Relaxed structures: F-43m LiZnP(110) on F-43m BAs(110)

2 cells of LiZnP(110) on 3 of BAs(110), with [001] along [1-1-2]; the film is strained by +2.9% and +2.9% in the plane and −1.0% along its normal. The learned potential PET-MAD placed the film on the substrate, for up to three pairs of terminations. DFT then relaxed up to 6 Å on each side of the interface, with the rest of the substrate held and the rest of the film rigid, and the same atoms of each slab alone.

The interface (42 As, 42 B, 22 Li, 22 P and 22 Zn atoms), relaxed in r2SCAN+rVV10:
150
Lattice="3.3803 4.7805 0 -6.7606 4.7805 0 0 0 57.6" pbc="T T F"
As -0.003 1.116 6.827
As -3.384 5.897 6.827
As -0.003 5.897 6.827
B -1.693 2.119 7.354
B -5.073 6.899 7.354
B -1.693 6.899 7.354
As -5.071 3.611 8.668
As -1.69 3.611 8.668
As 1.69 3.611 8.668
B -3.381 4.776 8.653
B -0.001 4.776 8.653
B -3.381 9.556 8.653
As 0.003 1.188 10.354
B -1.688 2.383 10.371
As -3.378 5.969 10.354
As 0.003 5.969 10.354
B -5.068 7.164 10.371
B -1.688 7.164 10.371
B 0 0 12.046
As -5.07 3.585 12.046
As -1.69 3.585 12.046
As 1.69 3.585 12.046
B -3.38 4.78 12.046
B 0 4.78 12.046
As 0 1.195 13.737
B -1.69 2.39 13.737
B 1.69 2.39 13.737
As -3.38 5.976 13.737
As 0 5.976 13.737
B -1.69 7.171 13.737
B 0 0 15.427
As -5.07 3.585 15.427
As -1.69 3.585 15.427
As 1.69 3.585 15.427
B -3.38 4.78 15.427
B 0 4.78 15.427
As 0 1.195 17.117
B -1.69 2.39 17.117
B 1.69 2.39 17.117
As -3.38 5.976 17.117
As 0 5.976 17.117
B -1.69 7.171 17.117
B 0 0 18.807
As -5.07 3.585 18.807
As -1.69 3.585 18.807
As 1.69 3.585 18.807
B -3.38 4.78 18.807
B 0 4.78 18.807
As 0 1.195 20.497
B -1.69 2.39 20.497
B 1.69 2.39 20.497
As -3.38 5.976 20.497
As 0 5.976 20.497
B -1.69 7.171 20.497
B 0 0 22.187
As -5.07 3.585 22.187
As -1.69 3.585 22.187
As 1.69 3.585 22.187
B -3.38 4.78 22.187
B 0 4.78 22.187
As 0 1.195 23.877
B -1.69 2.39 23.877
B 1.69 2.39 23.877
As -3.38 5.976 23.877
As 0 5.976 23.877
B -1.69 7.171 23.877
As -5.073 3.6 25.535
As -1.673 3.591 25.573
As 1.678 3.574 25.562
B -3.38 4.784 25.572
B 0.019 4.779 25.56
B 3.364 4.776 25.593
B 1.64 2.388 27.247
As -3.406 6.002 27.246
As 0.038 6.008 27.221
B -1.673 7.126 27.16
As -0.007 1.154 27.329
B -1.676 2.447 27.301
As -4.926 3.528 28.777
As 1.638 3.475 28.999
As -1.706 3.744 28.966
B -3.44 4.888 28.984
B -0.082 4.974 28.99
B -3.405 9.356 29.043
P -0.462 6.442 30.43
Zn -4.503 5.908 30.556
Li -2.705 7.519 30.795
P -0.058 0.552 30.861
Zn -1.577 2.385 30.936
Li 0.822 4.422 31.093
Li -3.194 3.874 32.505
Zn -1.317 6.024 32.714
P -0.714 3.748 32.775
Zn 2.792 3.954 32.762
P -3.7 6.378 32.811
Li 0.639 1.782 32.892
Li 0.47 4.956 34.605
P -0.402 7.414 34.677
P -0.351 0.318 34.776
Zn -1.324 2.655 34.775
Zn -4.571 5.054 34.754
Li -2.851 7.479 34.842
Li 0.48 1.484 36.728
Li -2.9 3.874 36.728
P -0.378 3.851 36.728
Zn 2.156 3.853 36.728
P -3.758 6.242 36.728
Zn -1.224 6.243 36.728
Zn -1.224 2.658 38.719
Zn -4.604 5.048 38.719
P 3.002 5.047 38.719
Li 0.48 5.069 38.719
P -0.378 7.437 38.719
Li -2.9 7.459 38.719
Li 0.48 1.484 40.709
Li -2.9 3.874 40.709
P -0.378 3.851 40.71
Zn 2.156 3.853 40.709
P -3.758 6.242 40.71
Zn -1.224 6.243 40.709
Zn -1.224 2.658 42.7
Zn -4.604 5.048 42.7
P 3.002 5.047 42.7
Li 0.48 5.069 42.7
P -0.378 7.437 42.7
Li -2.9 7.459 42.7
Li 0.48 1.484 44.691
Li -2.9 3.874 44.691
P -0.378 3.851 44.691
Zn 2.156 3.853 44.691
P -3.758 6.242 44.691
Zn -1.224 6.243 44.691
Zn -1.235 2.644 46.666
Zn -4.615 5.034 46.666
P 2.998 5.042 46.657
Li 0.479 5.066 46.673
P -0.383 7.432 46.657
Li -2.901 7.457 46.673
Li 0.515 1.535 48.589
Li -2.865 3.926 48.589
P -0.356 3.886 48.703
Zn 2.18 3.889 48.687
P -3.737 6.276 48.703
Zn -1.2 6.279 48.687
Zn -1.433 2.369 50.211
Zn -4.813 4.759 50.211
P -0.373 0.28 50.633
P -3.753 2.671 50.633
Li 0.459 5.043 50.819
Li -2.921 7.434 50.819

The strained slab of F-43m LiZnP(110) alone (22 Li, 22 P and 22 Zn atoms), relaxed in r2SCAN+rVV10:
66
Lattice="3.3803 4.7805 0 -6.7606 4.7805 0 0 0 33.6" pbc="T T F"
Li 0.458 5.026 6.647
Li -2.922 7.416 6.647
P -0.364 0.277 6.856
P -3.744 2.668 6.856
Zn -1.427 2.359 7.308
Zn -4.807 4.75 7.308
P -0.349 3.883 8.807
Zn 2.19 3.889 8.803
P -3.73 6.273 8.807
Zn -1.19 6.279 8.803
Li 0.521 1.528 8.903
Li -2.859 3.919 8.903
P -0.37 0.267 10.85
Zn -1.222 2.647 10.845
P -3.75 2.657 10.85
Zn -4.603 5.037 10.845
Li 0.487 5.064 10.826
Li -2.894 7.454 10.826
Li 0.491 1.486 12.819
Li -2.889 3.876 12.819
P -0.367 3.854 12.82
Zn 2.168 3.856 12.819
P -3.747 6.244 12.82
Zn -1.213 6.246 12.819
P -0.367 0.269 14.81
P -3.747 2.659 14.81
Zn -1.213 2.66 14.81
Zn -4.593 5.051 14.81
Li 0.491 5.071 14.81
Li -2.889 7.462 14.81
Li 0.491 1.486 16.801
Li -2.889 3.876 16.801
P -0.367 3.854 16.801
Zn 2.168 3.856 16.801
P -3.747 6.244 16.801
Zn -1.213 6.246 16.801
P -0.367 0.269 18.792
P -3.747 2.659 18.792
Zn -1.213 2.66 18.792
Zn -4.593 5.051 18.792
Li 0.491 5.071 18.792
Li -2.889 7.462 18.792
Li 0.491 1.486 20.783
Li -2.889 3.876 20.783
P -0.367 3.854 20.783
Zn 2.168 3.856 20.783
P -3.747 6.244 20.783
Zn -1.213 6.246 20.783
P -0.371 0.264 22.748
P -3.752 2.654 22.748
Zn -1.223 2.646 22.758
Zn -4.604 5.037 22.758
Li 0.49 5.069 22.765
Li -2.89 7.459 22.765
Li 0.526 1.538 24.681
Li -2.854 3.928 24.681
P -0.345 3.888 24.795
Zn 2.192 3.891 24.779
P -3.725 6.279 24.795
Zn -1.188 6.281 24.779
Zn -1.421 2.371 26.303
Zn -4.801 4.762 26.303
P -0.362 0.283 26.724
P -3.742 2.673 26.724
Li 0.47 5.046 26.911
Li -2.91 7.436 26.911
